Relaxed structures: amorphous Ge50Te36Se14

A learned potential made each cell by melting and quenching, and DFT then relaxed it at 0 K.

A cell of the glass, with its volume free (50 Ge, 14 Se and 36 Te atoms), relaxed in r2SCAN+rVV10:
100
Lattice="14.1814 0 0 0 14.1814 0 0 0 14.1814" pbc="T T T"
Te 10.244 12.938 0.031
Te 13.497 1.174 0.061
Ge 4.134 12.659 0.068
Ge 10.132 5.633 0.361
Te 10.226 9.085 0.467
Ge 12.1 11.003 0.475
Ge 13.543 4.048 0.644
Te 2.148 4.307 0.702
Te 3.55 8.317 0.782
Ge 7.715 6.445 0.851
Te 13.532 7.507 0.89
Ge 8.408 11.032 0.934
Te 10.52 3.027 1.129
Se 3.39 0.8 1.154
Te 5.731 4.734 1.381
Te 1.454 11.477 1.736
Te 7.55 1.185 2.295
Te 5.588 11.847 2.387
Ge 1.468 14.055 2.408
Te 7.124 8.307 2.582
Ge 13.245 0.629 2.659
Ge 12.508 11.891 2.859
Ge 4.744 6.835 3.036
Ge 10.417 0.957 3.109
Se 10.937 6.223 3.347
Ge 5.298 0.268 3.559
Te 14.053 3.033 3.602
Ge 6.942 3.622 3.589
Ge 10.312 8.687 3.554
Ge 3.304 11.438 3.587
Te 10.007 12.143 3.881
Te 13.041 9.512 4.078
Te 4.317 3.022 4.404
Te 0.546 6.222 4.364
Te 2.895 9.123 4.735
Ge 8.459 6.057 4.874
Te 2.589 13.725 4.88
Se 9.946 2.346 5.037
Ge 12.29 5.801 5.346
Te 5.797 6.405 5.773
Ge 0.43 12.169 5.776
Ge 12.04 3.323 5.9
Se 6.625 10.571 5.851
Te 6.761 0.032 5.976
Se 9.366 8.208 6.031
Ge 0.19 2.15 6.243
Ge 5.063 8.853 6.224
Ge 2.261 5.544 6.395
Ge 11.024 11.814 6.411
Ge 12.438 9.711 6.633
Te 12.69 13.882 6.639
Ge 5.173 2.05 6.676
Ge 5.039 12.277 6.877
Ge 11.417 7.451 7.096
Ge 8.439 5.012 7.287
Te 0.352 4.291 7.847
Ge 1.878 7.745 7.818
Ge 6.422 3.673 8.036
Ge 0.344 9.77 8.016
Se 1.603 11.871 8.077
Te 9.277 12.315 8.243
Te 3.248 1.262 8.255
Te 10.672 3.866 8.288
Te 4.244 8.756 8.715
Ge 9.674 1.365 8.866
Ge 7.497 10.286 8.869
Te 4.508 5.089 9.119
Te 8.311 6.811 9.291
Se 5.918 12.306 9.276
Ge 11.11 6.488 9.545
Ge 0.484 13.771 9.495
Se 0.838 6.868 9.842
Te 7.346 2.227 10.027
Ge 2.775 3.328 10.155
Ge 3.787 11.248 10.194
Ge 14.041 8.993 10.322
Te 12.753 12.103 10.735
Ge 4.842 0.593 10.831
Se 8.787 10.227 11.078
Ge 7.155 5.112 11.241
Se 11.88 8.666 11.241
Te 10.954 1.354 11.289
Ge 10.123 12.818 11.347
Te 2.329 13.497 11.611
Se 4.408 2.721 12.148
Te 13.462 4.662 12.072
Se 9.466 4.65 12.252
Ge 1.914 5.364 12.284
Te 1.39 9.894 12.252
Se 5.07 10.438 12.333
Ge 4.457 7.983 12.403
Se 6.941 7.395 12.853
Ge 7.413 9.996 12.945
Ge 12.009 6.806 12.989
Te 6.479 13.581 12.972
Ge 9.208 2.347 13.098
Ge 13.981 12.091 13.167
Ge 2.18 1.952 13.375
Ge 1.451 7.516 13.6
Ge 6.72 1.906 13.869

A cell of the glass, with its volume free (50 Ge, 14 Se and 36 Te atoms), relaxed in r2SCAN+rVV10:
100
Lattice="14.2786 0 0 0 14.2786 0 0 0 14.2786" pbc="T T T"
Ge 4.563 4.729 0.318
Ge 12.572 7.069 0.466
Ge 4.897 13.084 0.622
Ge 2.468 0.129 1.039
Te 8.736 11.49 1.143
Ge 14.205 0.938 1.167
Se 6.696 3.928 1.153
Ge 0.768 6.776 1.207
Te 8.28 7.528 1.267
Te 0.688 3.55 1.507
Te 4.367 7.119 1.456
Ge 3.304 2.812 1.626
Te 1.341 9.45 1.753
Se 4.809 10.959 1.823
Ge 10.775 7.703 2.077
Ge 13.518 11.016 2.212
Te 9.786 2.515 2.269
Ge 10.536 14.091 2.432
Ge 6.9 10.805 2.891
Te 6.138 0.49 3.087
Te 11.413 9.926 3.44
Te 2.488 13.064 3.436
Ge 7.185 8.397 3.5
Te 13.025 0.575 3.553
Ge 11.644 3.936 3.749
Ge 5.545 6.55 3.731
Ge 6.481 4.145 3.865
Te 0.345 6.509 3.923
Se 10.541 6.112 3.985
Ge 14.223 3.849 4.138
Ge 14.204 12.527 4.266
Ge 7.264 12.79 4.35
Te 3.768 3.497 4.429
Ge 8.41 1.928 4.64
Ge 3.943 0.73 4.719
Se 9.482 13.71 4.754
Ge 12.496 7.596 5.267
Te 8.705 8.812 5.546
Te 3.748 6.774 5.621
Te 10.757 2.827 6.024
Te 4.794 10.336 6.254
Te 0.437 9.425 6.379
Se 1.382 1.342 6.591
Te 7.275 5.026 6.603
Ge 6.25 12.447 6.562
Se 13.171 5.702 6.948
Se 12.631 13.495 6.931
Se 4.482 14.093 6.931
Ge 6.268 2.428 6.987
Ge 0.807 13.137 6.951
Ge 6.564 8.612 7.116
Ge 13.188 1.538 7.487
Ge 1.077 6.889 7.508
Ge 5.323 6.495 7.817
Te 11.023 8.936 8.066
Te 8.397 12.119 8.103
Ge 9.719 4.4 8.392
Ge 11.427 6.296 8.519
Te 4.349 3.419 8.728
Ge 13.513 9.716 8.664
Te 8.092 1.493 8.828
Ge 2.105 1.877 8.985
Ge 7.439 9.914 9.016
Se 0.98 4.231 9.273
Se 11.487 3.044 9.746
Se 0.317 7.852 9.8
Te 1.397 13.159 9.824
Ge 13.683 0.699 9.941
Te 3.363 9.32 10.103
Se 5.023 12.779 10.067
Ge 9.27 8.745 10.192
Ge 13.687 11.498 10.407
Ge 6.801 0.013 10.608
Te 8.79 6.223 10.559
Ge 5.622 10.503 10.554
Te 11.781 13.212 10.571
Ge 12.635 6.644 10.693
Ge 6.699 3.601 10.795
Ge 13.287 4.239 10.769
Ge 2.871 4.536 11.131
Ge 13.882 2.193 11.994
Te 8.618 13.215 12.085
Te 5.48 1.627 12.26
Te 5.491 5.642 12.288
Te 9.084 2.966 12.428
Te 10.164 9.739 12.373
Ge 13.94 10.232 12.545
Te 2.135 2.226 12.56
Te 1.471 6.337 12.644
Ge 3.575 8.117 12.573
Ge 12.367 8.309 12.599
Se 6.272 9.912 12.765
Ge 9.301 5.515 13.346
Te 2.734 12.458 13.273
Ge 1.949 9.932 13.453
Ge 6.883 12.076 13.67
Te 12.181 1.407 13.797
Se 11.678 4.999 13.955
Te 12.641 11.838 14.173
Ge 7.488 1.772 14.259

A cell of the glass, with its volume free (50 Ge, 14 Se and 36 Te atoms), relaxed in r2SCAN+rVV10:
100
Lattice="14.2958 0 0 0 14.2958 0 0 0 14.2958" pbc="T T T"
Ge 4.91 5.833 0.296
Te 5.928 3.252 0.769
Te 10.209 3.777 0.848
Ge 10.17 10.185 0.798
Ge 13.834 12.813 0.778
Te 8.278 13.839 0.93
Se 5.362 10.312 1.134
Ge 0.478 8.228 1.29
Ge 10.46 7.817 1.596
Se 4.401 13.727 1.579
Te 12.048 0.675 1.728
Te 7.909 7.055 1.841
Se 13.132 9.965 2.111
Ge 3.215 11.401 2.073
Ge 9.657 12.109 2.276
Ge 13.558 3.017 2.426
Te 13.692 6.107 2.773
Te 2.013 2.651 2.896
Te 2.578 8.636 3.004
Ge 2.113 5.532 3.184
Ge 6.881 3.39 3.33
Te 0.778 13.123 3.262
Ge 11.15 13.488 3.638
Te 5.232 5.471 3.802
Ge 3.425 14.158 3.944
Se 10.713 8.296 3.992
Se 8.235 11.142 3.991
Ge 14.058 10.81 4.14
Se 10.002 4.511 4.203
Ge 8.973 6.649 4.336
Ge 7.021 13.447 4.39
Se 4.426 11.899 4.472
Se 13.031 2.661 4.865
Te 9.407 0.626 5.036
Te 5.173 1.768 5.003
Ge 12.068 11.804 5.218
Ge 1.259 9.171 5.311
Ge 13.534 6.902 5.376
Ge 1.197 2.813 5.547
Ge 6.772 6.532 5.585
Ge 11.88 4.718 5.748
Te 1.611 5.555 5.898
Ge 9.794 10.966 5.948
Te 5.955 8.904 6.012
Ge 2.63 11.247 6.069
Te 1.789 13.747 6.621
Te 6.703 12.881 7.053
Ge 6.667 1.286 7.245
Ge 9.618 13.25 7.173
Te 9.919 7.537 7.347
Te 12.506 13.392 7.267
Ge 8.121 9.631 7.525
Te 10.57 3.173 7.602
Te 6.547 4.937 7.637
Te 13.985 9.537 8.339
Te 2.71 2.899 8.549
Te 3.687 10.793 8.458
Ge 3.22 13.4 8.781
Ge 4.668 1.172 8.856
Ge 9.187 0.76 8.988
Te 13.613 5.575 9.047
Ge 8.316 6.289 9.002
Ge 12.944 11.855 9.525
Te 10.477 10.692 9.728
Ge 11.701 3.973 9.76
Te 3.055 7.287 9.91
Ge 12.102 8.126 9.889
Te 7.289 8.416 10.16
Se 11.222 0.179 10.366
Ge 1.491 9.559 10.461
Ge 9.761 5.17 10.681
Se 1.502 13.457 10.679
Te 7.493 13.705 10.819
Ge 2.719 2.91 11.154
Ge 12.449 2.308 11.45
Te 5.013 1.488 11.46
Te 8.36 3.153 11.548
Ge 0.639 1.45 11.577
Ge 0.179 5.769 11.566
Ge 5.139 7.791 11.604
Te 4.73 11.245 11.594
Ge 2.611 5.321 11.869
Se 5.388 5.399 12.08
Ge 10.045 11.626 12.125
Te 13.806 8.224 12.192
Ge 9.613 14.07 12.366
Te 9.98 7.019 12.466
Ge 2.965 12.958 12.644
Ge 10.397 2.185 12.976
Se 13.4 4.168 12.97
Te 8.145 10.269 13.314
Ge 3.966 9.379 13.48
Se 11.857 10.924 13.498
Ge 3.473 0.823 14.015
Ge 7.98 4.957 14.014
Te 1.587 11.122 13.963
Ge 6.273 12.286 14.053
Te 0.742 0.983 14.195
Se 2.438 5.606 14.252
Ge 11.756 6.015 14.291

A cell of the glass, with its volume free (50 Ge, 14 Se and 36 Te atoms), relaxed in r2SCAN+rVV10:
100
Lattice="14.3494 0 0 0 14.3494 0 0 0 14.3494" pbc="T T T"
Ge 2.123 7.22 0.119
Te 4.708 8.97 0.214
Ge 6.115 14.329 0.212
Se 3.717 0.591 0.296
Ge 1.36 3.139 0.351
Te 13.451 1.644 0.835
Ge 7.146 10.358 0.793
Te 9.659 12.022 0.899
Te 1.075 9.532 1.486
Ge 13.001 8.649 1.595
Ge 4.363 4.194 1.778
Ge 12.345 12.882 2.046
Te 9.349 1.727 2.192
Te 6.922 5.202 2.203
Ge 6.618 2.519 2.329
Ge 13.221 6.195 2.257
Se 11.441 4.574 2.492
Te 8.371 8.637 2.456
Te 3.004 6.457 2.597
Ge 8.212 13.642 2.553
Te 0.979 12.97 2.758
Te 12.062 10.326 3.344
Te 5.469 11.205 3.264
Ge 5.901 8.372 3.57
Te 2.288 2.361 3.816
Ge 0.745 6 3.885
Se 10.088 12.957 4.05
Ge 0.476 10.604 4.171
Ge 5.922 14.008 4.193
Ge 1.636 0.06 4.845
Ge 9.174 2.272 4.832
Ge 10.84 4.337 4.815
Ge 3.263 11.105 4.827
Te 12.54 1.162 5.049
Ge 7.949 10.649 4.954
Te 6.585 2.562 5.091
Ge 0.877 3.982 5.276
Te 9.771 6.624 5.369
Ge 3.453 7.817 5.389
Te 0.715 7.836 5.736
Se 3.659 13.415 5.684
Se 6.718 8.665 5.959
Ge 9.537 14.243 5.976
Ge 12.891 3.521 6.084
Ge 13.425 11.999 6.215
Te 7.14 13.088 6.415
Ge 14.29 14.286 6.621
Te 4.438 5.625 6.667
Te 10.052 10.112 6.984
Ge 11.098 12.506 7.027
Te 4.258 9.829 7.141
Ge 2.29 4.366 7.263
Te 9.75 3.392 7.894
Ge 9.758 6.028 7.917
Te 2.808 1.999 8.282
Te 13.845 10.512 8.412
Ge 13.389 3.401 8.589
Ge 0.318 1.266 8.7
Te 0.535 5.637 8.743
Ge 2.214 10.701 8.698
Te 3.221 13.067 9.044
Se 11.502 7.001 9.158
Te 6.601 1.174 9.283
Te 7.739 7.008 9.335
Se 10.877 12.938 9.462
Se 7.361 11.342 9.566
Ge 9.706 10.531 9.665
Ge 8.259 3.105 9.98
Se 4.777 4.253 10.15
Ge 12.938 12.046 10.44
Te 3.926 7.686 10.563
Ge 14.273 14.184 10.842
Te 12.483 3.74 11.011
Ge 6.934 5.018 10.971
Ge 2.237 9.661 10.961
Ge 8.027 13.397 10.994
Ge 9.967 7.462 11.061
Ge 5.18 2.178 11.293
Ge 1.655 6.281 11.356
Ge 2.206 13.424 11.379
Se 0.303 8.395 11.452
Ge 10.124 2.853 11.638
Ge 6.054 10.484 11.656
Se 1.419 2.639 12.226
Ge 3.204 1.084 12.379
Se 5.941 12.998 12.359
Ge 11.804 11.052 12.577
Ge 9.349 11.764 12.634
Se 8.109 9.584 12.827
Ge 5.519 7.109 12.922
Te 2.704 11.362 12.871
Ge 13.015 0.326 13.022
Te 10.378 0.588 12.955
Te 9.935 5.144 13.041
Te 7.012 2.258 13.238
Te 3.993 4.947 13.574
Ge 7.19 5.186 13.691
Te 11.692 8.623 13.661
Se 13.338 12.35 13.962
Te 14.219 5.476 14.273

A cell of the glass, with its volume free (50 Ge, 14 Se and 36 Te atoms), relaxed in r2SCAN+rVV10:
100
Lattice="14.1683 0 0 0 14.1683 0 0 0 14.1683" pbc="T T T"
Ge 2.325 1.216 0.23
Ge 13.878 9.956 0.419
Se 5.702 6.175 0.496
Ge 12.68 2.537 0.569
Se 8.256 0.479 0.744
Se 3.06 3.879 0.873
Ge 5.934 1.261 1.016
Te 13.684 5.189 0.952
Ge 8.83 2.848 1.227
Te 10.046 6.343 1.158
Ge 8.754 8.591 1.317
Ge 14.043 12.264 1.417
Te 4.742 10.027 1.499
Ge 6.4 8.063 1.705
Ge 6.654 11.933 1.794
Se 12.599 8.653 2.032
Te 0.424 1.325 2.32
Te 4.629 13.621 2.446
Ge 4.878 5.141 2.584
Te 10.912 2.432 2.673
Ge 1.351 3.986 2.771
Te 6.731 3.028 2.9
Te 10.912 12.114 2.917
Te 2.264 7.088 3.204
Ge 9.377 9.989 3.272
Te 1.511 10.942 3.305
Te 6.204 7.241 4.205
Ge 13.5 9.51 4.159
Se 7.29 10.909 4.16
Ge 1.8 13.478 4.3
Ge 3.914 8.901 4.414
Se 3.529 2.41 4.602
Te 12.882 5.261 4.797
Te 8.854 0.391 4.902
Ge 0.362 7.298 4.954
Ge 5.4 0.705 5.082
Ge 12.221 11.483 5.109
Te 10.297 8.515 5.18
Ge 4.132 4.683 5.452
Te 12.647 1.47 5.589
Te 8.808 4.967 5.626
Ge 13.799 13.294 5.672
Ge 7.978 12.314 6.169
Te 3.66 12.976 6.345
Ge 1.366 2.625 6.443
Ge 10.186 10.902 6.394
Ge 6.443 4.096 6.533
Ge 10.338 1.153 6.939
Se 3.323 8.395 6.874
Ge 7.933 7.386 7.031
Ge 1.311 7.208 7.23
Se 6.642 1.884 7.384
Ge 12.47 4.836 7.365
Ge 10.272 3.648 7.452
Ge 2.042 0.424 7.705
Se 3.207 3.883 7.777
Te 13.636 8.944 8.088
Te 6.302 9.977 8.102
Te 0.148 12.816 8.179
Te 6.038 5.958 8.489
Se 14.027 3.493 8.637
Ge 10.801 13.452 8.609
Ge 12.227 6.847 8.81
Ge 9.739 6.863 8.899
Te 10.574 10.114 8.859
Ge 1.571 5.265 8.978
Ge 5.135 2.652 9.448
Se 8.331 13.35 9.394
Ge 4.31 8.674 9.487
Se 9.561 4.439 9.593
Ge 8.207 10.935 9.591
Ge 4.8 12.705 9.92
Te 3.129 0.759 10.103
Se 11.926 0.851 10.14
Te 2.744 10.869 10.143
Ge 0.723 8.569 11.13
Ge 6.754 5.79 11.215
Te 13.049 6.32 11.294
Se 9.42 7.542 11.293
Ge 2.324 6.13 11.383
Te 7.132 2.116 11.546
Te 4.392 4.508 11.7
Ge 8.051 9.566 11.673
Ge 13.624 13.188 11.806
Ge 10.439 1.071 12.011
Te 5.768 8.383 11.964
Te 12.814 10.313 12.072
Ge 8.247 13.905 12.145
Te 0.575 2.199 12.503
Te 5.48 12.787 12.641
Te 11.047 3.606 12.687
Ge 3.444 10.662 12.846
Ge 4.81 1.327 12.857
Ge 11.381 7.952 12.895
Ge 1.403 4.607 13.316
Ge 8.659 4.622 13.573
Te 1.633 12.704 13.589
Te 1.728 8.436 13.695
Te 9.306 10.512 13.756
Te 11.927 13.851 13.815

A cell of the glass, with its volume free (50 Ge, 14 Se and 36 Te atoms), relaxed in r2SCAN+rVV10:
100
Lattice="14.2055 0 0 0 14.2055 0 0 0 14.2055" pbc="T T T"
Ge 7.732 7.267 0.02
Ge 13.331 0.255 0.188
Te 4.52 7.579 0.243
Ge 2.188 13.047 0.175
Se 5.649 13.821 0.278
Te 0.06 7.897 0.667
Ge 10.384 3.833 0.825
Ge 7.923 0.634 0.94
Te 10.974 10.314 0.999
Ge 0.411 4.153 1.193
Se 7.267 5.124 1.241
Se 0.234 12.097 1.417
Ge 3.612 0.335 1.632
Ge 5.731 11.506 1.63
Ge 11.712 7.307 2.015
Te 0.779 1.629 2.083
Ge 2.234 8.692 2.209
Te 7.419 8.604 2.381
Ge 5.578 6.591 2.559
Te 11.068 0.346 2.697
Ge 5.079 2.315 2.796
Te 12.27 4.787 3.23
Te 7.853 12.577 3.152
Te 2.261 6.199 3.444
Se 3.839 12.752 3.357
Ge 11.641 10.46 3.591
Ge 5.744 14.201 3.841
Ge 13.085 1.651 3.98
Te 7.474 3.287 4.127
Ge 9.14 7.081 4.194
Ge 14.006 6.352 4.45
Ge 13.121 8.692 4.623
Se 4.688 9.303 4.615
Ge 11.63 12.801 4.579
Te 1.246 9.868 4.717
Te 3.358 2.635 4.781
Te 0.016 13.471 5.001
Te 9.733 9.621 5.173
Ge 5.272 4.64 5.353
Ge 2.913 7.914 5.636
Se 7.134 6.86 5.799
Ge 7.736 11.904 5.791
Ge 6.536 9.277 6.299
Ge 7.377 1.988 6.39
Te 10.607 5.727 6.409
Ge 9.958 12.998 6.473
Te 5.955 13.976 6.476
Te 10.037 1.531 6.751
Te 13.778 2.98 6.779
Ge 11.962 7.946 6.812
Te 0.016 6.385 7.104
Ge 0.214 0.478 7.37
Se 5.989 3.572 7.598
Ge 8.363 6.092 7.896
Te 3.359 10.986 7.949
Ge 3.381 3.033 8.044
Se 13.669 10.625 8.019
Ge 1.404 8.879 8.2
Ge 5.011 8.919 8.343
Te 2.616 0.436 8.369
Te 3.861 6.447 8.414
Ge 11.252 9.716 8.638
Se 8.739 8.412 8.693
Ge 10.313 12.318 8.932
Ge 12.773 13.79 8.974
Ge 9.974 0.635 9.338
Ge 13.38 3.544 9.294
Se 8.008 11.546 9.526
Se 7.646 1.255 9.763
Ge 0.098 12.068 9.895
Te 11.159 4.712 10.086
Se 13.472 1.419 10.49
Ge 2.51 11.477 10.492
Te 4.419 2.836 10.636
Te 0.941 5.016 10.552
Ge 4.549 5.53 10.904
Ge 7.447 13.41 10.904
Te 5.384 8.848 10.987
Se 5.058 13.091 10.996
Te 7.243 5.521 11.146
Te 1.513 8.92 11.053
Ge 8.143 8.253 11.153
Te 11.524 8.837 11.152
Ge 11.083 1.787 11.391
Ge 13.557 10.41 11.641
Ge 1.923 2.619 11.789
Ge 12.791 5.687 12.069
Ge 5.359 11.157 12.318
Te 11.116 13.291 12.348
Se 0.97 13.987 12.604
Ge 2.857 6.139 12.865
Ge 8.602 13.356 13.146
Te 8.709 2.595 13.176
Ge 6.358 4 13.38
Te 12.698 3.206 13.544
Te 7.672 10.893 13.616
Te 10.43 6.365 13.966
Te 3.328 10.731 13.968
Te 2.958 3.743 14.078
Ge 13.438 10.365 14.195
